Relaxed surfaces of Mg2HgCdS4 (I-42m)

Miller indices refer to the conventional cell with roughly a = 5.8 Å, c = 11.6 Å. A slab's termination, or an adsorbate's site, needn't be the most stable one. Unless it was free, the lattice is the bulk crystal's, which may come from another functional.

A (110) slab (3 Cd, 3 Hg, 6 Mg and 12 S atoms), relaxed in r2SCAN+rVV10 with the first 8 atoms held:
24
Lattice="7.0224 0 0 -2.2685 6.6459 0 0 0 24.6106" pbc="T T F"
Mg 3.511 0 11.292
S 5.79 0.881 11.276
Mg -1.134 3.323 11.292
S 1.145 4.204 11.309
Hg 0 0 13.335
S 2.43 0.794 13.335
Cd 2.377 3.323 13.335
S 4.788 4.089 13.335
S 1.186 4.175 6.995
S 5.871 0.823 7.071
Mg -0.871 3.121 7.579
Mg 1.519 6.462 7.579
Hg 2.281 3.392 9.12
Cd 6.995 0.02 9.178
S 2.392 0.803 9.272
S 4.766 4.123 9.272
S 5.734 0.922 15.362
Mg -1.137 3.358 15.431
S 1.144 4.205 15.358
Mg 1.209 6.637 15.431
Hg 2.746 3.059 16.956
Cd -2.028 6.474 16.957
S 2.455 0.7 17.518
S 4.884 4.097 17.518

A (102) slab (6 Cd, 6 Hg, 12 Mg and 24 S atoms), relaxed in r2SCAN+rVV10:
48
Lattice="5.7779 0 0 0 16.2489 0 0 0 24.6755" pbc="T T F"
S 1.343 6.05 6.974
S 1.408 14.141 7.064
S 1.537 2.126 7.189
S 1.526 10.206 7.2
Hg 0.392 0.027 7.728
Mg 0.246 4.055 7.671
Cd 0.294 8.157 7.707
Mg 0.269 12.151 7.693
Hg 2.714 6.087 9.06
Cd 2.815 14.205 9.146
Mg 2.85 2.024 9.223
Mg 2.839 10.127 9.227
S 4.257 4.018 9.285
S 4.251 12.118 9.275
S 4.253 0.029 9.397
S 4.251 8.133 9.403
S 1.345 1.947 11.194
S 1.369 10.041 11.213
S 1.384 6.103 11.32
S 1.41 14.246 11.31
Cd 5.69 4.048 11.397
Mg 5.7 8.062 11.39
Hg 5.706 12.167 11.429
Mg 5.702 16.195 11.376
Hg 2.817 1.934 13.246
Mg 2.811 6.038 13.286
Cd 2.801 10.053 13.279
Mg 2.813 14.154 13.299
S 4.273 7.997 13.355
S 4.299 16.103 13.365
S 4.258 4.059 13.462
S 4.234 12.154 13.482
S 1.362 5.968 15.273
S 1.364 14.072 15.278
S 1.362 1.983 15.4
Mg 5.728 3.974 15.449
S 1.368 10.083 15.391
Mg 5.739 12.077 15.452
Cd 5.704 16.144 15.529
Hg 5.603 8.013 15.615
Hg 3.281 14.074 16.947
Mg 3.158 1.949 16.982
Cd 3.183 5.943 16.968
Mg 3.135 10.046 17.005
S 4.415 3.895 17.475
S 4.426 11.975 17.487
S 4.297 16.209 17.611
S 4.232 8.051 17.701

A (101) slab (6 Cd, 6 Hg, 12 Mg and 24 S atoms), relaxed in r2SCAN+rVV10 with the first 22 atoms held:
48
Lattice="7.0224 0 0 -2.2685 10.5326 0 0 0 29.8476" pbc="T T F"
Mg 3.511 4.754 11.673
Mg -1.134 10.021 11.673
S 1.232 4.185 12.346
S 3.609 9.452 12.346
Hg 4.645 1.073 12.962
Hg 0 6.339 12.962
S 2.215 0.572 13.577
S 4.592 5.838 13.577
Mg 1.134 2.658 14.25
Mg 3.511 7.924 14.25
S 5.878 2.114 14.945
S 1.232 7.381 14.945
Cd 4.645 4.242 15.539
Cd 0 9.509 15.539
S 2.234 3.759 16.134
S 4.611 9.025 16.134
Mg 5.78 0.561 16.828
Mg 1.134 5.827 16.828
S 5.878 5.258 17.502
S 1.232 10.524 17.502
Hg 2.269 2.146 18.117
Hg 4.645 7.412 18.117
S -0.772 8.278 6.993
Hg 4.455 9.498 7.752
S -0.166 4.581 8.249
S 2.206 10.008 8.289
Hg 1.89 5.489 8.756
Mg -1.047 6.841 8.826
Mg 3.486 1.26 9.461
S 1.168 0.936 9.734
S 3.717 6.431 9.865
Cd 0.058 3.074 10.338
Cd 2.28 8.604 10.361
S -0.081 7.883 10.934
S 4.632 2.727 10.966
S -0.143 1.43 18.805
S 2.196 6.851 18.81
Mg 6.082 3.705 19.261
Mg 0.968 8.922 19.411
S 3.756 3.161 19.927
S -1.229 8.216 20.248
Mg 5.047 1.199 20.4
Cd 2.369 5.139 20.847
S 0.106 4.248 21.341
S 1.789 9.941 21.473
Mg -1.218 6.154 21.569
Cd 3.565 8.349 21.589
S 3.72 6.187 22.698

A (001) slab (6 Cd, 6 Hg, 12 Mg and 24 S atoms), relaxed in r2SCAN+rVV10 with the first 28 atoms held:
48
Lattice="8.1712 0 0 0 8.1712 0 0 0 31.5148" pbc="T T F"
S 2.026 0 11.386
S 6.145 0 11.386
S 2.059 4.086 11.386
S 6.112 4.086 11.386
Cd 0 0 12.902
Hg 4.086 0 12.902
Hg 0 4.086 12.902
Cd 4.086 4.086 12.902
S 0 2.026 14.417
S 4.086 2.059 14.417
S 0 6.145 14.417
S 4.086 6.112 14.417
Mg 2.043 2.043 15.757
Mg 6.128 2.043 15.757
Mg 2.043 6.128 15.757
Mg 6.128 6.128 15.757
S 2.059 0 17.098
S 6.112 0 17.098
S 2.026 4.086 17.098
S 6.145 4.086 17.098
Hg 0 0 18.613
Cd 4.086 0 18.613
Cd 0 4.086 18.613
Hg 4.086 4.086 18.613
S 4.086 2.026 20.128
S 0 2.059 20.128
S 0 6.112 20.128
S 4.086 6.145 20.128
Cd 4.086 0 8.431
Hg 0 0 8.459
S 0 2.304 8.633
S 4.086 2.301 8.646
S 0 5.867 8.633
S 4.086 5.87 8.646
Mg 2.047 2.125 10.016
Mg 6.124 2.125 10.016
Mg 2.047 6.046 10.016
Mg 6.124 6.046 10.016
Mg 2.082 2.037 21.495
Mg 6.089 2.037 21.495
Mg 2.082 6.134 21.495
Mg 6.089 6.134 21.495
S 3.014 0 22.775
S 5.157 0 22.775
S 1.792 4.086 22.85
S 6.379 4.086 22.85
Cd 4.086 4.086 23.23
Hg 0 4.086 26.002
